Y6Ge2TeSe3 (C2)

Y6Ge2TeSe3 was derived from Y3GeTe2 (Immm; itself a constructed crystal) by replacing 75% of the Te by Se in an ordered pattern.

The DFT code relaxed the cell in r2SCAN, with the DFT code's soft PAW datasets, plane waves to 500 eV, Gaussian smearing of 0.1 eV. A copy was also relaxed with PBEsol and the machine-learned potential SevenNet-l3i5.

Computing times, on virtual CPUs of a shared Intel Xeon server
Method | k-points | One run
r2SCAN | 5×4×5 | 3.3 min on 1 CPU
PBEsol | 5×4×5 | 3.5 min on 2 CPUs
HSE06 | 5×4×5 | 3.3 min on 6 CPUs
SevenNet-l3i5 | n/a | under 1 s on 1 CPU
One run is the wall time to compute the 12-atom cell from scratch, at fixed geometry with those k-points, plus any analysis of its bands, orbitals and charges, which differs between methods.

The density of states is a broadened average over interpolated bands, and can be 20% or more from the value at the Fermi level itself.

The crystal is monoclinic (C2). Its primitive cell in fractional coordinates:
a, b, c = 7.19, 7.181, 7.237 Å; α, β, γ = 80.6°, 119.78°, 109.19°
Ge 0.2496 0.75 0.9993
Ge 0.7529 0.25 0.0058
Y 0.0015 0.0055 0.9898
Y 0.4883 0.4945 0.9898
Y 0.1664 0.495 0.3141
Y 0.6477 0.005 0.3141
Y 0.3536 0.0051 0.6948
Y 0.8412 0.4949 0.6948
Se 0.5816 0.75 0.6631
Se 0.0784 0.25 0.6568
Se 0.419 0.25 0.3379
Te 0.9198 0.75 0.3397

Property | r2SCAN | PBEsol | SevenNet-l3i5
Formation energy (eV/atom) | −1.748 | −1.566 | −1.524
Volume per atom (Å³) | 25.52 | 24.51 | 25.78
Bulk modulus (GPa) | n/a | n/a | 61
Density of states within 0.4 eV of E_F (states/eV per atom) | 0.30 | 0.31 | n/a

It has no band gap in r2SCAN, and the states at the Fermi level are mainly Y d. It has none in HSE06 either.

At 0 K, r2SCAN finds no imaginary vibration at the zone centre. Its r2SCAN energy of mixing from Y3GeTe2 and Y3GeSe2 in the Immm structure is +12 meV/atom.